Relaxed structures from a DFT study of Te on W's site in free-standing monolayer 2H-WTe2

They can include metastable forms and reference structures, such as a clean host or a free molecule. Learned potentials proposed many of the starting structures, and made any amorphous part.

A slab (Te73W35, charge +1, net moment 1 μB), relaxed in r2SCAN+rVV10:
108
Lattice="21.2283 0 0 -10.6142 18.3843 0 0 0 20" pbc="T T F"
Te -0.072 2.364 8.11
Te -1.801 5.24 8.137
Te -6.977 14.205 8.137
Te -8.604 17.139 8.111
Te 3.54 2.044 8.186
Te 7.083 2.047 8.209
Te 10.613 2.047 8.202
Te 14.143 2.038 8.196
Te 17.698 2.032 8.243
Te 5.314 5.112 8.208
Te 8.847 5.108 8.193
Te 12.38 5.106 8.206
Te 15.913 5.113 8.21
Te 1.786 5.183 8.197
Te -3.551 8.199 8.2
Te 0.005 8.208 8.214
Te 3.546 8.191 8.186
Te 7.079 8.168 8.202
Te 10.612 8.169 8.206
Te 14.144 8.166 8.185
Te -5.29 11.21 8.2
Te -1.759 11.241 8.186
Te 1.766 11.243 8.194
Te 5.295 11.219 8.199
Te 8.836 11.23 8.197
Te 12.384 11.225 8.211
Te 7.012 14.246 8.16
Te -3.504 14.285 8.214
Te 0.005 14.293 8.194
Te 3.523 14.291 8.213
Te 10.608 14.311 8.243
Te -5.234 17.34 8.197
Te 5.229 17.334 8.16
Te -1.748 17.36 8.186
Te 1.749 17.361 8.199
Te 8.743 17.304 8.251
W 10.603 0.002 10.002
Te 0.602 0.347 10
W 5.295 3.058 10.002
W 8.85 3.077 10.002
W 12.384 3.058 10.002
W 15.902 3.062 10.001
W 1.812 3.159 10.001
W -1.826 3.289 10
W 7.089 6.126 10.003
W 10.605 6.123 10.002
W 14.147 6.146 10.002
W -3.532 6.163 10.001
W -0.029 6.151 10.001
W 3.554 6.172 10.003
W -1.78 9.223 10.002
W 1.792 9.212 10.002
W 5.303 9.182 10.003
W 8.841 9.197 10.002
W 12.396 9.178 10.002
W 15.9 9.18 10.002
W -7.043 12.244 10.001
W -3.518 12.232 10.002
W 3.529 12.239 10.002
W 7.054 12.238 10.002
W 10.602 12.241 10.002
W -0.004 12.255 10.002
W -8.68 15.158 10.001
W 8.711 15.236 10.002
W -5.302 15.285 10.001
W -1.741 15.331 10.002
W 1.75 15.321 10.002
W 5.302 15.318 10.003
W 6.936 18.309 10.002
W -6.973 18.375 10.001
W -3.493 18.377 10.002
W 3.512 18.375 10.002
Te 3.538 2.043 11.817
Te 7.083 2.047 11.796
Te 10.614 2.047 11.803
Te 14.144 2.038 11.807
Te 17.699 2.032 11.759
Te 5.314 5.111 11.797
Te 8.847 5.108 11.812
Te 12.381 5.106 11.798
Te 15.914 5.113 11.792
Te 1.785 5.181 11.806
Te -3.551 8.198 11.803
Te 0.005 8.208 11.79
Te 3.546 8.191 11.819
Te 7.08 8.168 11.803
Te 10.612 8.169 11.798
Te 14.145 8.166 11.818
Te -5.29 11.21 11.803
Te -1.76 11.241 11.818
Te 1.766 11.243 11.81
Te 5.296 11.219 11.806
Te 8.836 11.231 11.807
Te 12.385 11.225 11.792
Te 7.012 14.246 11.844
Te -3.504 14.285 11.79
Te 0.005 14.293 11.81
Te 3.523 14.291 11.792
Te 10.608 14.312 11.76
Te -5.235 17.34 11.807
Te 5.229 17.335 11.845
Te 8.735 17.3 11.763
Te -1.748 17.36 11.819
Te 1.749 17.361 11.806
Te -0.074 2.361 11.889
Te -1.801 5.24 11.865
Te -6.978 14.205 11.865
Te -8.606 17.139 11.89

A slab (Te73W35, charge +1, net moment 3 μB), relaxed in r2SCAN+rVV10:
108
Lattice="21.2283 0 0 -10.6142 18.3843 0 0 0 20" pbc="T T F"
Te -0.088 2.346 8.073
Te -1.796 5.228 8.145
Te -6.984 14.214 8.146
Te 7.007 14.255 8.133
Te -8.627 17.135 8.075
Te 5.235 17.324 8.132
Te 3.539 2.043 8.194
Te 7.083 2.045 8.204
Te 10.61 2.047 8.193
Te 14.142 2.039 8.207
Te 17.683 2.048 8.23
Te 5.313 5.111 8.202
Te 8.847 5.107 8.193
Te 12.38 5.106 8.201
Te 15.911 5.12 8.2
Te 1.787 5.177 8.199
Te -3.546 8.196 8.197
Te 0.007 8.206 8.205
Te 3.546 8.193 8.185
Te 7.078 8.164 8.194
Te 10.613 8.167 8.2
Te 14.148 8.168 8.19
Te -5.289 11.214 8.196
Te -1.758 11.241 8.189
Te 1.767 11.242 8.19
Te 5.304 11.22 8.197
Te 8.837 11.227 8.206
Te 12.39 11.219 8.201
Te -3.504 14.287 8.207
Te 0.006 14.294 8.188
Te 3.526 14.292 8.222
Te 10.615 14.288 8.229
Te -5.238 17.343 8.198
Te -1.745 17.358 8.185
Te 1.755 17.367 8.199
Te 8.728 17.294 8.33
W 10.606 0.009 9.999
Te 0.697 0.402 10.002
W 5.3 3.061 9.999
W 8.85 3.072 9.999
W 12.371 3.06 9.999
W 15.906 3.079 9.999
W 1.786 3.15 10
W -1.832 3.268 10
W 7.085 6.126 9.999
W 10.608 6.125 9.999
W 14.147 6.139 9.999
W -3.541 6.16 9.999
W -0.02 6.158 9.999
W 3.558 6.173 9.999
W -1.773 9.217 9.999
W 1.788 9.212 9.999
W 5.311 9.182 9.999
W 8.837 9.182 9.999
W 12.389 9.18 9.999
W 15.91 9.187 9.999
W -7.047 12.237 9.999
W -3.52 12.238 9.999
W 3.534 12.23 9.999
W 10.619 12.235 9.999
W 0.003 12.259 9.999
W 7.053 12.269 9.999
W -8.701 15.162 10
W 8.714 15.158 10
W -5.292 15.29 9.999
W -1.739 15.327 9.999
W 1.743 15.328 9.999
W 5.327 15.332 10
W 6.871 18.35 10
W -6.992 18.356 10
W -3.491 18.377 9.999
W 3.539 18.358 9.999
Te 8.729 17.295 11.669
Te 3.54 2.044 11.805
Te 7.083 2.045 11.795
Te 10.61 2.047 11.805
Te 14.142 2.039 11.792
Te 17.682 2.049 11.769
Te 5.313 5.111 11.796
Te 8.847 5.107 11.805
Te 12.379 5.107 11.797
Te 15.911 5.12 11.798
Te 1.787 5.177 11.8
Te -3.546 8.196 11.801
Te 0.007 8.207 11.794
Te 3.546 8.194 11.814
Te 7.078 8.164 11.804
Te 10.612 8.167 11.798
Te 14.148 8.168 11.808
Te -5.289 11.214 11.803
Te -1.758 11.241 11.81
Te 1.767 11.242 11.809
Te 5.304 11.22 11.801
Te 8.837 11.227 11.792
Te 12.39 11.218 11.797
Te -3.503 14.287 11.792
Te 0.006 14.294 11.81
Te 3.526 14.291 11.777
Te 10.615 14.288 11.771
Te -5.237 17.343 11.802
Te -1.745 17.358 11.814
Te 1.755 17.367 11.8
Te -0.088 2.347 11.927
Te -1.796 5.229 11.854
Te -6.984 14.214 11.853
Te 7.006 14.255 11.866
Te -8.626 17.134 11.926
Te 5.235 17.324 11.867

A slab (Te73W35, charge +1, net moment 1 μB), relaxed in r2SCAN+rVV10:
108
Lattice="21.2283 0 0 -10.6142 18.3843 0 0 0 20" pbc="T T F"
Te 0.002 2.508 7.759
Te -6.995 14.229 8.126
Te 7 14.23 8.127
Te -5.258 17.313 8.128
Te 5.261 17.314 8.128
Te 7.056 2.033 8.228
Te 10.616 2.046 8.177
Te 14.176 2.033 8.227
Te 5.308 5.108 8.166
Te 8.843 5.096 8.208
Te 12.39 5.096 8.208
Te 15.925 5.107 8.167
Te -1.786 5.224 8.22
Te 1.791 5.224 8.221
Te -3.539 8.207 8.199
Te 0.002 8.243 8.165
Te 3.543 8.208 8.199
Te 7.08 8.156 8.204
Te 10.616 8.16 8.194
Te 14.153 8.155 8.204
Te -5.303 11.22 8.19
Te 5.307 11.221 8.19
Te 8.844 11.223 8.204
Te 12.388 11.223 8.204
Te -1.762 11.256 8.196
Te 1.766 11.257 8.197
Te -3.52 14.296 8.227
Te 0.002 14.304 8.172
Te 3.524 14.296 8.227
Te -1.757 17.369 8.203
Te 1.761 17.369 8.204
Te 3.467 2.03 8.266
Te 17.765 2.029 8.268
Te 10.616 14.323 8.252
Te -8.732 17.253 8.263
Te 8.737 17.254 8.261
W 10.615 0.032 10
Te -0.001 0.834 10
W 8.865 3.045 10
W 12.367 3.045 10
W 5.28 3.11 10
W 15.951 3.109 10
W -1.599 3.161 10
W 1.604 3.159 10
W 7.053 6.106 10
W 10.616 6.128 10
W 14.18 6.106 10
W 3.607 6.174 10
W 17.626 6.172 10
W 0.001 6.257 10
W -5.312 9.198 10
W -1.748 9.22 10
W 1.753 9.22 10
W 5.316 9.199 9.999
W 8.85 9.178 10
W 12.383 9.178 10
W -3.541 12.231 10
W 3.546 12.231 10
W 10.617 12.239 10
W -7.055 12.255 10
W 0.002 12.29 10
W 7.06 12.256 10
W -8.659 15.186 10
W 8.664 15.188 10
W -5.336 15.322 10
W -1.725 15.326 10
W 1.729 15.325 10
W 5.339 15.323 10
W -6.905 18.32 10
W -3.564 18.334 10
W 3.568 18.335 10
W 6.91 18.317 10
Te 3.467 2.03 11.734
Te 17.765 2.029 11.733
Te 10.616 14.323 11.748
Te -8.731 17.253 11.737
Te 8.737 17.254 11.74
Te 7.056 2.033 11.771
Te 10.616 2.046 11.823
Te 14.176 2.033 11.773
Te 5.308 5.108 11.833
Te 8.843 5.096 11.791
Te 12.389 5.096 11.791
Te 15.925 5.107 11.833
Te -1.786 5.225 11.78
Te 1.791 5.224 11.778
Te -3.539 8.208 11.8
Te 0.002 8.243 11.834
Te 3.543 8.208 11.8
Te 7.08 8.156 11.795
Te 10.616 8.16 11.805
Te 14.152 8.156 11.796
Te -5.302 11.22 11.809
Te 5.307 11.22 11.809
Te 8.844 11.223 11.795
Te 12.388 11.223 11.795
Te -1.762 11.256 11.803
Te 1.766 11.257 11.803
Te -3.52 14.296 11.772
Te 0.002 14.304 11.828
Te 3.524 14.296 11.773
Te -1.757 17.369 11.796
Te 1.761 17.369 11.796
Te -6.995 14.229 11.873
Te 6.999 14.229 11.873
Te -5.258 17.313 11.872
Te 5.261 17.313 11.872
Te 0.002 2.509 12.241

A slab (Te73W35, charge +2), relaxed in HSE06:
108
Lattice="21.1208 0 0 -10.5604 18.2912 0 0 0 20" pbc="T T F"
Te -0.073 2.353 8.12
Te -1.794 5.223 8.113
Te -6.935 14.126 8.118
Te 6.959 14.172 8.129
Te -8.56 17.049 8.125
Te 5.181 17.231 8.126
Te 3.527 2.035 8.176
Te 7.048 2.035 8.211
Te 10.554 2.039 8.197
Te 14.066 2.022 8.186
Te 5.287 5.086 8.21
Te 8.801 5.081 8.184
Te 12.316 5.078 8.212
Te 15.832 5.087 8.213
Te 1.774 5.154 8.204
Te 3.527 8.149 8.177
Te 7.044 8.121 8.196
Te 10.556 8.128 8.212
Te 14.071 8.125 8.173
Te -3.534 8.158 8.206
Te 0.006 8.167 8.215
Te -5.264 11.153 8.208
Te -1.749 11.185 8.178
Te 1.755 11.185 8.191
Te 5.274 11.157 8.209
Te 8.787 11.173 8.187
Te 12.321 11.17 8.217
Te -3.485 14.213 8.218
Te 0.003 14.219 8.192
Te 3.503 14.217 8.214
Te -5.209 17.249 8.205
Te 8.661 17.198 8.244
Te -1.739 17.271 8.179
Te 1.738 17.28 8.211
Te 17.613 2.01 8.262
Te 10.545 14.252 8.272
W 3.618 0.006 10.002
W 10.535 0.012 10.001
Te 0.594 0.344 10.002
W 5.262 3.039 10
W 12.323 3.027 10
W 15.798 3.042 9.997
W 1.814 3.128 10
W 8.807 3.067 10
W -1.804 3.308 9.997
W -3.499 6.117 9.998
W -0.047 6.114 9.998
W 3.535 6.148 9.999
W 7.059 6.093 9.999
W 10.541 6.086 10
W 14.078 6.125 9.999
W 5.278 9.118 9.998
W 12.343 9.129 10
W 15.805 9.126 10
W -1.769 9.185 9.999
W 1.79 9.164 9.999
W 8.783 9.159 9.999
W -7.012 12.202 10.002
W -3.49 12.166 10.001
W -0.007 12.19 10
W 3.507 12.176 9.999
W 7.037 12.198 9.999
W 10.533 12.162 10.002
W -8.597 15.074 10.003
W 8.593 15.135 10.007
W -5.289 15.194 10.002
W 1.738 15.24 10
W 5.29 15.249 9.999
W -1.729 15.26 10.001
W 6.843 18.166 9.991
W -3.469 18.278 10.001
W 3.522 18.287 10
Te 17.615 2.007 11.727
Te 10.546 14.249 11.738
Te 3.526 2.037 11.825
Te 7.048 2.036 11.789
Te 10.555 2.04 11.804
Te 14.069 2.024 11.812
Te 5.287 5.087 11.789
Te 8.801 5.082 11.815
Te 12.316 5.078 11.787
Te 15.833 5.086 11.783
Te 1.774 5.155 11.794
Te 3.527 8.15 11.821
Te 7.043 8.121 11.802
Te 10.555 8.127 11.787
Te 14.071 8.123 11.827
Te -3.534 8.156 11.791
Te 0.006 8.167 11.782
Te -5.263 11.151 11.794
Te -1.748 11.184 11.822
Te 1.756 11.184 11.807
Te 5.273 11.156 11.788
Te 8.784 11.171 11.813
Te 12.322 11.168 11.787
Te -3.484 14.212 11.784
Te 0.004 14.219 11.808
Te 3.504 14.217 11.784
Te 8.666 17.195 11.751
Te -5.208 17.25 11.797
Te -1.739 17.271 11.823
Te 1.739 17.28 11.79
Te -0.076 2.355 11.878
Te -1.794 5.222 11.882
Te -6.934 14.126 11.887
Te 6.952 14.163 11.872
Te -8.558 17.052 11.881
Te 5.192 17.232 11.87

A slab (Te73W35, charge +2, net moment 2 μB), relaxed in HSE06:
108
Lattice="21.1208 0 0 -10.5604 18.2912 0 0 0 20" pbc="T T F"
Te -0.087 2.351 8.114
Te -1.795 5.227 8.128
Te -6.941 14.138 8.143
Te 6.967 14.184 8.141
Te -8.556 17.039 8.094
Te 5.183 17.235 8.12
Te 3.533 2.035 8.184
Te 7.054 2.033 8.208
Te 10.556 2.04 8.197
Te 14.063 2.027 8.196
Te 5.288 5.085 8.209
Te 8.801 5.083 8.192
Te 12.314 5.082 8.208
Te 15.829 5.091 8.213
Te 1.776 5.157 8.196
Te 7.043 8.121 8.195
Te 10.558 8.125 8.205
Te 14.074 8.125 8.183
Te -3.533 8.162 8.202
Te 0.008 8.167 8.214
Te 3.531 8.152 8.186
Te -5.259 11.156 8.199
Te -1.746 11.186 8.187
Te 1.76 11.185 8.192
Te 5.276 11.16 8.2
Te 8.789 11.167 8.208
Te 12.331 11.156 8.207
Te -3.481 14.214 8.213
Te 0.008 14.22 8.191
Te 3.509 14.216 8.225
Te 10.569 14.199 8.224
Te -5.196 17.254 8.195
Te -1.732 17.269 8.183
Te 1.742 17.28 8.21
Te 17.602 2.032 8.253
Te 8.692 17.211 8.379
W 10.544 0.013 10.002
Te 0.734 0.385 9.999
W 5.275 3.037 10
W 12.316 3.038 10.002
W 15.805 3.046 10.001
W 1.803 3.141 9.999
W 8.807 3.062 10.001
W -1.809 3.297 10
W -3.511 6.131 10
W -0.034 6.117 10
W 3.533 6.141 10.001
W 7.053 6.097 10.001
W 10.548 6.092 10.001
W 14.074 6.117 10.001
W 5.286 9.132 10.001
W 8.79 9.137 10.001
W 12.333 9.126 10.001
W 15.818 9.137 10
W -1.768 9.177 10
W 1.786 9.167 10.001
W -7.007 12.178 10
W -3.496 12.173 10.001
W 0.004 12.195 10.001
W 3.517 12.166 10.002
W 7.016 12.204 10.002
W 10.564 12.167 10.001
W -8.656 15.068 10
W 8.684 15.059 10.004
W -5.265 15.214 10.001
W 1.737 15.244 10.002
W -1.725 15.252 10.001
W 5.293 15.271 10.003
W 6.805 18.208 10.003
W -6.93 18.273 10
W -3.465 18.28 10.001
W 3.528 18.281 10.002
Te 8.685 17.205 11.64
Te 3.532 2.035 11.815
Te 7.053 2.034 11.794
Te 10.555 2.041 11.806
Te 14.063 2.028 11.807
Te 17.603 2.033 11.751
Te 5.287 5.084 11.792
Te 8.801 5.083 11.81
Te 12.314 5.082 11.794
Te 15.829 5.091 11.788
Te 1.775 5.156 11.803
Te 7.043 8.121 11.807
Te 10.558 8.125 11.797
Te 14.074 8.125 11.818
Te -3.534 8.162 11.799
Te 0.008 8.166 11.787
Te 3.531 8.151 11.815
Te -5.26 11.156 11.802
Te -1.746 11.185 11.815
Te 1.76 11.184 11.811
Te 5.276 11.159 11.803
Te 8.789 11.167 11.795
Te 12.332 11.156 11.794
Te -3.482 14.213 11.789
Te 0.007 14.219 11.812
Te 3.508 14.215 11.78
Te 10.571 14.199 11.779
Te -5.197 17.254 11.805
Te -1.733 17.268 11.82
Te 1.741 17.28 11.794
Te -0.09 2.35 11.883
Te -1.796 5.228 11.872
Te -6.941 14.138 11.857
Te 6.966 14.182 11.865
Te -8.556 17.038 11.906
Te 5.183 17.235 11.887

A slab (Te73W35, charge +2, net moment 4 μB), relaxed in HSE06:
108
Lattice="21.1208 0 0 -10.5604 18.2912 0 0 0 20" pbc="T T F"
Te -0.083 2.344 8.102
Te -1.781 5.188 8.121
Te -6.957 14.154 8.121
Te 6.965 14.18 8.124
Te -8.574 17.047 8.106
Te 5.203 17.234 8.125
Te 3.529 2.038 8.184
Te 7.047 2.036 8.201
Te 10.555 2.037 8.183
Te 14.068 2.026 8.215
Te 17.583 2.036 8.215
Te 5.287 5.086 8.2
Te 8.804 5.083 8.196
Te 12.318 5.081 8.196
Te 15.833 5.095 8.19
Te 1.78 5.15 8.183
Te -3.53 8.143 8.2
Te 3.53 8.15 8.19
Te 7.042 8.122 8.182
Te 10.559 8.127 8.196
Te 14.074 8.125 8.185
Te 0.006 8.154 8.208
Te -5.273 11.162 8.2
Te -1.755 11.182 8.187
Te 1.753 11.182 8.182
Te 5.27 11.16 8.188
Te 8.788 11.169 8.215
Te 12.329 11.163 8.19
Te -3.497 14.22 8.208
Te 0 14.219 8.182
Te 3.503 14.217 8.226
Te 10.554 14.208 8.214
Te -5.211 17.257 8.183
Te -1.739 17.274 8.19
Te 1.739 17.276 8.189
Te 8.682 17.206 8.346
W 10.56 0.016 9.995
Te 0.718 0.418 10.007
W 5.274 3.046 9.997
W 8.808 3.047 9.995
W 12.296 3.046 9.994
W 15.836 3.076 9.994
W 1.806 3.152 9.999
W -1.858 3.261 9.996
W -3.508 6.1 9.994
W -0.021 6.101 9.996
W 3.53 6.128 9.995
W 7.043 6.104 9.995
W 10.563 6.098 9.994
W 14.082 6.105 9.994
W 5.294 9.137 9.994
W 8.786 9.125 9.994
W 12.328 9.141 9.994
W 15.824 9.136 9.994
W -1.763 9.162 9.994
W 1.773 9.166 9.995
W -7.032 12.202 9.994
W -3.508 12.183 9.995
W 0.002 12.196 9.994
W 3.511 12.156 9.994
W 6.999 12.212 9.994
W 10.582 12.174 9.994
W -8.664 15.049 9.996
W 8.672 15.061 9.993
W -5.288 15.223 9.996
W -1.736 15.244 9.995
W 1.722 15.254 9.994
W 5.307 15.258 9.993
W 3.515 18.246 9.994
W -6.928 18.279 9.999
W -3.489 18.284 9.996
W 6.82 18.271 9.993
Te 8.684 17.207 11.637
Te 3.531 2.039 11.813
Te 7.049 2.036 11.791
Te 10.556 2.037 11.807
Te 14.068 2.025 11.773
Te 17.582 2.034 11.774
Te 5.288 5.087 11.791
Te 8.805 5.083 11.793
Te 12.319 5.081 11.793
Te 15.833 5.095 11.798
Te 1.78 5.154 11.81
Te -3.53 8.143 11.788
Te 7.042 8.123 11.806
Te 10.56 8.127 11.793
Te 14.074 8.125 11.803
Te 0.006 8.155 11.782
Te 3.53 8.151 11.8
Te -5.273 11.162 11.788
Te -1.754 11.182 11.801
Te 1.753 11.183 11.807
Te 5.27 11.16 11.8
Te 8.787 11.17 11.773
Te 12.329 11.163 11.798
Te -3.496 14.219 11.782
Te 0 14.219 11.807
Te 3.504 14.217 11.761
Te 10.552 14.208 11.774
Te -5.209 17.256 11.811
Te -1.737 17.273 11.8
Te 1.74 17.275 11.8
Te -0.085 2.353 11.898
Te -1.783 5.19 11.869
Te -6.957 14.151 11.87
Te 6.966 14.181 11.862
Te -8.567 17.04 11.896
Te 5.204 17.233 11.862

A slab (Te73W35, charge +2), relaxed in HSE06:
108
Lattice="21.1208 0 0 -10.5604 18.2912 0 0 0 20" pbc="T T F"
Te -0.088 2.36 8.11
Te -1.792 5.222 8.135
Te -6.932 14.125 8.134
Te 6.964 14.167 8.135
Te -8.556 17.033 8.11
Te 5.192 17.235 8.134
Te 3.532 2.037 8.182
Te 7.052 2.033 8.208
Te 10.556 2.036 8.196
Te 14.062 2.026 8.196
Te 17.592 2.047 8.237
Te 5.289 5.086 8.206
Te 8.802 5.08 8.189
Te 12.314 5.079 8.205
Te 15.827 5.093 8.211
Te 1.78 5.159 8.195
Te 7.044 8.12 8.197
Te 10.558 8.122 8.204
Te 14.073 8.123 8.18
Te -3.533 8.158 8.199
Te 0.008 8.166 8.212
Te 3.53 8.151 8.183
Te -5.259 11.149 8.197
Te -1.747 11.182 8.184
Te 1.759 11.184 8.192
Te 5.274 11.157 8.201
Te 8.788 11.163 8.197
Te 12.327 11.157 8.211
Te -3.482 14.21 8.214
Te 0.008 14.218 8.19
Te 3.507 14.216 8.219
Te 10.571 14.208 8.235
Te -5.199 17.249 8.192
Te -1.734 17.268 8.182
Te 1.74 17.276 8.203
Te 8.695 17.213 8.372
W 10.546 0.007 9.999
Te 0.726 0.416 10
W 5.271 3.042 9.999
W 12.315 3.038 10
W 15.808 3.05 10
W 1.806 3.146 9.999
W 8.808 3.06 9.999
W -1.824 3.28 10
W -3.513 6.132 10
W -0.026 6.118 10
W 3.537 6.143 9.999
W 7.055 6.092 9.999
W 10.547 6.088 9.999
W 14.071 6.117 9.999
W 5.282 9.128 10
W 8.792 9.143 9.999
W 12.334 9.123 9.999
W 15.817 9.131 9.999
W -1.769 9.175 9.999
W 1.786 9.164 10
W -7.002 12.18 9.999
W -3.497 12.165 9.999
W 0 12.192 10
W 3.515 12.17 10
W 7.024 12.193 10
W 10.548 12.162 10
W -8.629 15.068 9.999
W 8.657 15.078 10
W -5.274 15.208 9.999
W 1.739 15.244 10
W 5.294 15.249 10.001
W -1.726 15.252 9.999
W 6.827 18.245 10.001
W -6.927 18.278 9.999
W -3.471 18.276 9.999
W 3.513 18.275 10
Te 8.695 17.213 11.628
Te 3.533 2.037 11.817
Te 7.052 2.033 11.79
Te 10.556 2.037 11.803
Te 14.062 2.026 11.803
Te 17.592 2.048 11.764
Te 5.289 5.086 11.792
Te 8.802 5.08 11.81
Te 12.314 5.079 11.794
Te 15.827 5.093 11.788
Te 1.781 5.159 11.804
Te 7.045 8.12 11.802
Te 10.558 8.122 11.795
Te 14.073 8.123 11.818
Te -3.533 8.159 11.799
Te 0.007 8.166 11.787
Te 3.53 8.15 11.817
Te -5.259 11.149 11.801
Te -1.747 11.182 11.814
Te 1.759 11.184 11.808
Te 5.274 11.156 11.799
Te 8.788 11.162 11.803
Te 12.327 11.157 11.787
Te -3.482 14.21 11.784
Te 0.007 14.218 11.809
Te 3.506 14.216 11.781
Te 10.572 14.208 11.764
Te -5.199 17.249 11.805
Te -1.735 17.268 11.817
Te 1.74 17.276 11.797
Te -0.087 2.361 11.89
Te -1.792 5.222 11.864
Te -6.932 14.125 11.864
Te 6.964 14.167 11.866
Te -8.555 17.032 11.889
Te 5.191 17.235 11.867

A slab (Te73W35, charge +1, net moment 1 μB), relaxed in HSE06:
108
Lattice="21.1208 0 0 -10.5604 18.2912 0 0 0 20" pbc="T T F"
Te -0.071 2.352 8.115
Te -1.793 5.215 8.138
Te -6.943 14.132 8.139
Te -8.564 17.055 8.118
Te 3.523 2.035 8.184
Te 7.047 2.035 8.21
Te 10.559 2.036 8.204
Te 14.069 2.025 8.196
Te 17.608 2.023 8.249
Te 5.287 5.086 8.21
Te 8.802 5.081 8.193
Te 12.317 5.079 8.208
Te 15.832 5.087 8.213
Te 1.776 5.155 8.199
Te 3.527 8.15 8.186
Te 7.043 8.126 8.204
Te 10.558 8.126 8.208
Te 14.073 8.124 8.186
Te -3.534 8.158 8.201
Te 0.004 8.166 8.214
Te -5.263 11.152 8.201
Te -1.751 11.184 8.187
Te 1.756 11.185 8.197
Te 5.267 11.161 8.2
Te 8.788 11.171 8.197
Te 12.322 11.166 8.213
Te -3.488 14.213 8.215
Te 0.004 14.22 8.196
Te 3.504 14.217 8.212
Te 6.975 14.173 8.162
Te 10.555 14.232 8.246
Te 5.201 17.245 8.161
Te -5.211 17.253 8.199
Te -1.74 17.271 8.186
Te 1.739 17.272 8.201
Te 8.695 17.213 8.251
W 10.547 0 10.001
Te 0.606 0.353 9.999
W 5.266 3.041 10
W 12.322 3.041 10.001
W 15.815 3.045 10.001
W 1.807 3.141 10
W 8.804 3.061 10.001
W -1.813 3.275 10
W -3.514 6.134 10
W -0.029 6.12 10
W 3.534 6.141 10.001
W 7.053 6.094 10.001
W 10.549 6.09 10.001
W 14.074 6.114 10.001
W 5.274 9.135 10.001
W 8.795 9.149 10.001
W 12.333 9.129 10.001
W 15.819 9.133 10
W -1.771 9.175 10.001
W 1.782 9.163 10.001
W -7.005 12.181 10
W -3.501 12.17 10.001
W -0.006 12.191 10.001
W 3.511 12.179 10.001
W 7.017 12.173 10.001
W 10.546 12.172 10.001
W -8.637 15.08 10
W -5.277 15.207 10
W 1.742 15.241 10.001
W 5.271 15.238 10.001
W 8.666 15.155 10.001
W -1.735 15.253 10.001
W 6.899 18.211 10.001
W -6.939 18.288 10
W -3.477 18.281 10.001
W 3.492 18.281 10.001
Te 3.522 2.035 11.816
Te 7.047 2.035 11.791
Te 10.559 2.036 11.798
Te 14.07 2.025 11.805
Te 17.608 2.023 11.752
Te 5.286 5.085 11.791
Te 8.802 5.081 11.809
Te 12.317 5.079 11.793
Te 15.832 5.087 11.788
Te 1.776 5.154 11.802
Te 3.527 8.15 11.816
Te 7.043 8.126 11.798
Te 10.558 8.126 11.794
Te 14.073 8.124 11.815
Te -3.534 8.158 11.8
Te 0.004 8.165 11.787
Te -5.263 11.152 11.8
Te -1.752 11.183 11.814
Te 1.756 11.185 11.805
Te 5.267 11.161 11.802
Te 8.788 11.171 11.805
Te 12.322 11.166 11.788
Te -3.489 14.213 11.786
Te 0.004 14.22 11.806
Te 3.504 14.217 11.79
Te 6.975 14.173 11.84
Te 10.556 14.232 11.755
Te 5.201 17.245 11.842
Te 8.696 17.212 11.75
Te -5.211 17.253 11.802
Te -1.741 17.271 11.816
Te 1.738 17.272 11.802
Te -0.071 2.351 11.885
Te -1.793 5.215 11.862
Te -6.943 14.132 11.862
Te -8.564 17.055 11.882

A slab (Te73W35, charge +1, net moment 3 μB), relaxed in HSE06:
108
Lattice="21.1208 0 0 -10.5604 18.2912 0 0 0 20" pbc="T T F"
Te -0.08 2.329 8.078
Te -1.788 5.2 8.148
Te -6.95 14.144 8.148
Te 6.967 14.181 8.134
Te -8.58 17.056 8.078
Te 5.204 17.235 8.134
Te 3.524 2.034 8.196
Te 7.047 2.033 8.207
Te 10.554 2.037 8.196
Te 14.067 2.026 8.21
Te 17.589 2.04 8.235
Te 5.284 5.086 8.206
Te 8.801 5.081 8.196
Te 12.315 5.08 8.204
Te 15.829 5.096 8.202
Te 1.776 5.15 8.2
Te 7.04 8.122 8.197
Te 10.557 8.126 8.203
Te 14.074 8.126 8.193
Te -3.53 8.155 8.199
Te 0.005 8.163 8.207
Te 3.526 8.152 8.187
Te -5.263 11.157 8.198
Te -1.751 11.183 8.191
Te 1.756 11.184 8.192
Te 5.272 11.161 8.198
Te 8.788 11.169 8.209
Te 12.327 11.161 8.202
Te -3.488 14.215 8.208
Te 0.003 14.22 8.191
Te 3.505 14.218 8.224
Te 10.561 14.213 8.235
Te -5.21 17.255 8.199
Te -1.737 17.269 8.188
Te 1.742 17.277 8.199
Te 8.685 17.209 8.341
W 10.552 0.008 9.999
Te 0.698 0.399 9.998
W 5.272 3.044 10
W 12.306 3.044 9.999
W 1.782 3.135 10
W 8.803 3.056 9.999
W 15.819 3.066 9.999
W -1.819 3.25 9.999
W -3.525 6.131 9.999
W -0.02 6.126 9.999
W 3.535 6.142 9.999
W 7.048 6.095 9.999
W 10.553 6.094 9.999
W 14.074 6.107 9.999
W 5.282 9.135 9.999
W 8.79 9.136 9.999
W 12.326 9.135 9.999
W 15.829 9.14 9.999
W -1.765 9.168 9.999
W 1.777 9.165 9.999
W -7.012 12.174 9.999
W -3.504 12.177 9.999
W 0.001 12.196 9.999
W 3.513 12.167 9.999
W 7.011 12.204 9.999
W 10.564 12.168 9.999
W -8.655 15.09 9.999
W 8.664 15.078 9.999
W -5.266 15.213 10
W -1.734 15.248 9.999
W 1.733 15.25 9.999
W 5.297 15.253 9.999
W -6.95 18.265 10
W -3.473 18.281 10
W 3.515 18.261 9.999
W 6.828 18.256 9.999
Te 8.684 17.208 11.659
Te 3.523 2.034 11.804
Te 7.047 2.034 11.792
Te 10.554 2.037 11.802
Te 14.067 2.026 11.789
Te 17.589 2.04 11.764
Te 5.284 5.086 11.793
Te 8.801 5.082 11.803
Te 12.315 5.08 11.794
Te 15.829 5.096 11.796
Te -1.788 5.2 11.849
Te 1.776 5.151 11.798
Te 7.04 8.122 11.801
Te 10.557 8.126 11.795
Te 14.075 8.126 11.805
Te -3.53 8.155 11.799
Te 0.005 8.163 11.791
Te 3.526 8.152 11.811
Te -5.263 11.157 11.8
Te -1.751 11.183 11.806
Te 1.756 11.184 11.806
Te 5.272 11.161 11.799
Te 8.788 11.169 11.789
Te 12.327 11.161 11.796
Te -3.488 14.214 11.79
Te 0.003 14.22 11.807
Te 3.505 14.218 11.774
Te 10.56 14.213 11.764
Te -5.21 17.254 11.801
Te -1.737 17.269 11.811
Te 1.742 17.276 11.799
Te -0.081 2.329 11.92
Te -6.951 14.143 11.85
Te 6.967 14.181 11.863
Te -8.58 17.055 11.922
Te 5.204 17.234 11.864
